Relaxed point defects in InGaSb2 (P-4m2)

Each is one defect in a periodic cell, named by the atoms that it adds and removes. Nearby atoms may have rearranged, and its site needn't be the most stable one. Unless it was free, the lattice is the bulk crystal's, which may come from another functional.

Ga in place of one Sb atom (Ga25In24Sb47, charge -2), relaxed in r2SCAN+rVV10:
96
Lattice="0 8.9094 12.6927 8.9094 -13.3641 0 8.9094 13.3641 0" pbc="T T T"
In 4.452 -4.456 0.005
In 8.907 -4.46 0.012
In 13.365 -4.455 0.006
In 8.909 0.015 -0.001
In 8.908 8.919 0.011
In 8.909 -13.165 0.147
In 8.913 -9.108 0.152
Ga 8.911 -11.14 1.714
Sb 8.909 -6.708 1.654
Sb 4.44 -2.215 1.69
Sb 8.911 -2.215 1.69
Sb 13.383 -2.213 1.69
Sb 4.399 2.224 1.73
Sb 8.908 2.226 1.705
Sb 13.417 2.224 1.728
Sb 4.438 6.665 1.688
Sb 8.911 6.672 1.691
Sb 13.383 6.663 1.688
Sb 8.911 11.164 1.654
Ga 15.779 2.225 3.047
Ga 2.035 2.223 3.055
Ga 11.158 2.227 3.149
Ga 6.709 -6.691 3.18
Ga 11.109 -6.694 3.179
Ga 6.675 -2.221 3.172
Ga 11.146 -2.221 3.171
Ga 6.658 2.227 3.15
Ga 6.673 6.677 3.171
Ga 11.147 6.676 3.17
Ga 11.111 11.147 3.18
Ga 6.71 11.15 3.181
Sb 6.68 -4.451 4.645
Sb 11.138 -4.452 4.644
Sb 2.234 0.026 4.627
Sb 15.584 0.03 4.624
Sb 2.23 4.424 4.62
Sb 6.67 4.446 4.649
Sb 11.144 4.446 4.648
Sb 15.586 4.424 4.615
Sb 6.675 8.908 4.646
Sb 11.144 8.907 4.646
Sb 6.676 0.009 4.651
Sb 11.141 0.009 4.651
In 8.906 -8.899 6.304
In 4.43 -0.017 6.341
In 13.387 -0.014 6.34
In 4.425 4.461 6.332
In 8.907 4.461 6.34
In 13.391 4.464 6.333
In 8.909 8.922 6.343
In 8.906 13.351 6.308
In 8.909 -4.462 6.352
In 8.908 -0.014 6.353
In 4.451 8.916 6.352
In 13.366 8.918 6.354
Sb 8.911 -6.702 8.04
Sb 4.456 2.225 8.021
Sb 8.913 2.231 8.039
Sb 13.365 2.228 8.019
Sb 4.46 6.676 8.033
Sb 8.911 6.688 8.04
Sb 13.36 6.68 8.035
Sb 8.91 11.147 8.043
Sb 8.91 15.589 8.01
Sb 8.913 -2.239 8.056
Sb 4.442 11.137 8.052
Sb 13.382 11.135 8.057
Ga 6.676 2.207 9.524
Ga 11.148 2.208 9.526
Ga 2.232 6.693 9.523
Ga 6.679 6.692 9.523
Ga 11.141 6.694 9.525
Ga 15.589 6.693 9.523
Ga 6.679 11.137 9.523
Ga 11.141 11.137 9.523
Ga 6.685 15.584 9.507
Ga 11.133 15.584 9.507
Ga 6.691 -2.239 9.564
Ga 11.136 -2.237 9.562
Sb 6.747 0.005 11.021
Sb 11.073 0.004 11.022
Sb 2.223 4.449 10.985
Sb 15.594 4.449 10.985
Sb 6.685 4.453 10.986
Sb 11.133 4.454 10.988
Sb 2.164 8.889 11.024
Sb 6.671 8.913 11.009
Sb 11.146 8.915 11.008
Sb 15.654 8.886 11.023
Sb 6.671 13.365 11.002
Sb 11.148 13.365 11.001
In 4.419 8.943 12.689
In 13.399 8.942 12.686
In 4.419 13.328 12.687
In 13.399 13.327 12.685
In 8.91 13.353 12.691

Ga in place of one Sb atom (Ga25In24Sb47), relaxed in r2SCAN+rVV10:
96
Lattice="0 8.9094 12.6927 8.9094 -13.3641 0 8.9094 13.3641 0" pbc="T T T"
In 8.898 -13.019 0.005
In 8.909 -4.569 0.034
In 4.454 -4.454 0.02
In 13.363 -4.454 0.018
In 4.439 0.023 0.02
In 8.904 -0.021 0.019
In 13.368 0.019 0.011
In 4.447 4.432 0.013
In 13.368 4.431 0.011
In 8.907 4.475 0
In 8.907 9.034 0.016
Sb 8.914 -6.89 1.675
Sb 8.913 -2.287 1.702
Sb 4.451 -2.22 1.703
Sb 13.373 -2.22 1.703
Sb 4.435 2.229 1.737
Sb 8.911 2.23 1.707
Sb 13.387 2.224 1.733
Sb 4.451 6.67 1.699
Sb 8.91 6.739 1.679
Sb 13.375 6.667 1.697
Sb 8.909 11.334 1.672
Ga 8.908 -11.133 1.925
Ga 2.127 2.246 3.105
Ga 15.689 2.227 3.104
Ga 6.698 -6.74 3.183
Ga 11.126 -6.736 3.181
Ga 6.679 -2.236 3.181
Ga 11.142 -2.24 3.179
Ga 6.678 2.232 3.173
Ga 11.142 2.225 3.168
Ga 6.687 6.692 3.165
Ga 11.133 6.687 3.162
Ga 6.7 11.187 3.178
Ga 11.12 11.191 3.18
Sb 6.691 -4.484 4.635
Sb 11.125 -4.483 4.638
Sb 6.698 8.923 4.63
Sb 11.117 8.922 4.624
Sb 2.245 0.042 4.661
Sb 6.681 -0.001 4.656
Sb 11.137 -0.003 4.655
Sb 15.57 0.032 4.665
Sb 2.259 4.428 4.683
Sb 15.562 4.416 4.671
Sb 6.682 4.461 4.657
Sb 11.134 4.456 4.654
In 8.906 -8.913 6.332
In 8.906 -4.457 6.346
In 8.908 -0.015 6.348
In 8.907 4.459 6.35
In 4.461 8.9 6.32
In 8.909 8.913 6.347
In 13.349 8.894 6.315
In 8.909 13.366 6.332
In 4.45 0.005 6.362
In 13.363 0.001 6.362
In 4.467 4.469 6.382
In 13.349 4.455 6.374
Sb 8.911 -6.687 8.044
Sb 8.913 2.217 8.045
Sb 4.469 11.123 8.024
Sb 8.911 11.137 8.045
Sb 13.348 11.113 8.017
Sb 8.912 15.592 8.049
Sb 8.911 -2.236 8.053
Sb 4.469 2.224 8.071
Sb 13.357 2.224 8.071
Sb 4.473 6.701 8.066
Sb 8.91 6.68 8.053
Sb 13.348 6.689 8.057
Ga 6.646 -2.241 9.498
Ga 11.169 -2.239 9.503
Ga 6.697 2.225 9.537
Ga 11.126 2.224 9.536
Ga 2.223 6.69 9.529
Ga 6.693 6.69 9.548
Ga 11.124 6.686 9.544
Ga 15.593 6.683 9.517
Ga 6.685 11.134 9.523
Ga 11.134 11.134 9.523
Ga 6.69 15.595 9.535
Ga 11.132 15.598 9.536
Sb 6.687 -0.032 10.999
Sb 11.128 -0.026 11.001
Sb 6.693 4.442 11.021
Sb 11.127 4.441 11.021
Sb 2.226 4.469 11.014
Sb 15.591 4.47 11.012
Sb 2.213 8.926 11.01
Sb 6.677 8.916 11.021
Sb 11.131 8.91 11.017
Sb 15.599 8.916 11.003
Sb 6.673 13.364 11.005
Sb 11.141 13.361 11.005
In 8.908 -0.33 12.686

Ga in place of one Sb atom (Ga25In24Sb47, charge -1, atomic moments summing to 0.6 μB), relaxed in r2SCAN+rVV10:
96
Lattice="0 8.9094 12.6927 8.9094 -13.3641 0 8.9094 13.3641 0" pbc="T T T"
In 4.452 -4.452 0.012
In 8.908 -4.511 0.022
In 13.365 -4.45 0.01
In 4.43 0.036 0.01
In 8.907 -0.002 0.008
In 13.383 0.033 0.005
In 4.436 4.426 0.004
In 13.383 4.426 0.001
In 8.91 4.461 0.002
In 8.908 8.977 0.019
In 8.904 -13.101 0.064
In 8.912 -9.166 0.059
Sb 8.913 -6.794 1.662
Sb 8.912 -2.25 1.7
Sb 4.439 -2.212 1.696
Sb 13.382 -2.212 1.694
Sb 4.412 2.232 1.733
Sb 8.909 2.229 1.708
Sb 13.404 2.229 1.727
Sb 4.441 6.67 1.692
Sb 8.911 6.708 1.694
Sb 13.382 6.667 1.691
Sb 8.909 11.25 1.668
Ga 8.904 -11.135 1.813
Ga 2.079 2.243 3.075
Ga 15.731 2.231 3.078
Ga 6.706 -6.708 3.181
Ga 11.118 -6.705 3.181
Ga 6.673 -2.222 3.176
Ga 11.149 -2.223 3.176
Ga 6.664 2.233 3.162
Ga 11.154 2.23 3.159
Ga 6.675 6.686 3.173
Ga 11.147 6.684 3.173
Ga 6.704 11.17 3.186
Ga 11.115 11.173 3.186
Sb 6.686 -4.461 4.639
Sb 11.133 -4.46 4.641
Sb 2.235 0.043 4.641
Sb 15.581 0.037 4.644
Sb 2.239 4.432 4.646
Sb 15.577 4.425 4.642
Sb 6.686 8.918 4.642
Sb 11.132 8.919 4.64
Sb 6.676 0.009 4.655
Sb 11.138 0.009 4.655
Sb 6.676 4.455 4.655
Sb 11.137 4.452 4.654
In 8.906 -8.903 6.318
In 8.908 -4.458 6.349
In 4.434 0 6.346
In 13.378 -0.003 6.347
In 4.439 4.465 6.349
In 8.906 4.465 6.349
In 13.372 4.461 6.35
In 4.456 8.911 6.342
In 8.909 8.925 6.348
In 13.361 8.91 6.341
In 8.908 13.362 6.318
In 8.907 -0.01 6.352
Sb 8.911 -6.691 8.042
Sb 4.46 2.231 8.041
Sb 8.91 2.227 8.042
Sb 13.361 2.23 8.042
Sb 4.463 6.685 8.047
Sb 8.91 6.69 8.047
Sb 13.357 6.682 8.047
Sb 4.456 11.136 8.036
Sb 8.91 11.149 8.044
Sb 13.363 11.133 8.034
Sb 8.909 15.593 8.025
Sb 8.911 -2.236 8.058
Ga 6.668 -2.236 9.531
Ga 11.153 -2.234 9.532
Ga 6.683 2.217 9.53
Ga 11.137 2.218 9.53
Ga 2.227 6.694 9.527
Ga 6.683 6.693 9.536
Ga 11.134 6.693 9.535
Ga 15.592 6.694 9.523
Ga 6.681 11.138 9.524
Ga 11.138 11.139 9.522
Ga 6.687 15.592 9.52
Ga 11.132 15.593 9.519
Sb 6.715 -0.01 11.009
Sb 11.104 -0.007 11.009
Sb 2.224 4.461 10.998
Sb 6.687 4.45 11.001
Sb 11.131 4.451 11.002
Sb 15.593 4.463 10.998
Sb 2.192 8.912 11.016
Sb 6.672 8.918 11.015
Sb 11.141 8.917 11.013
Sb 15.623 8.907 11.015
Sb 6.674 13.368 11.003
Sb 11.144 13.367 11.001
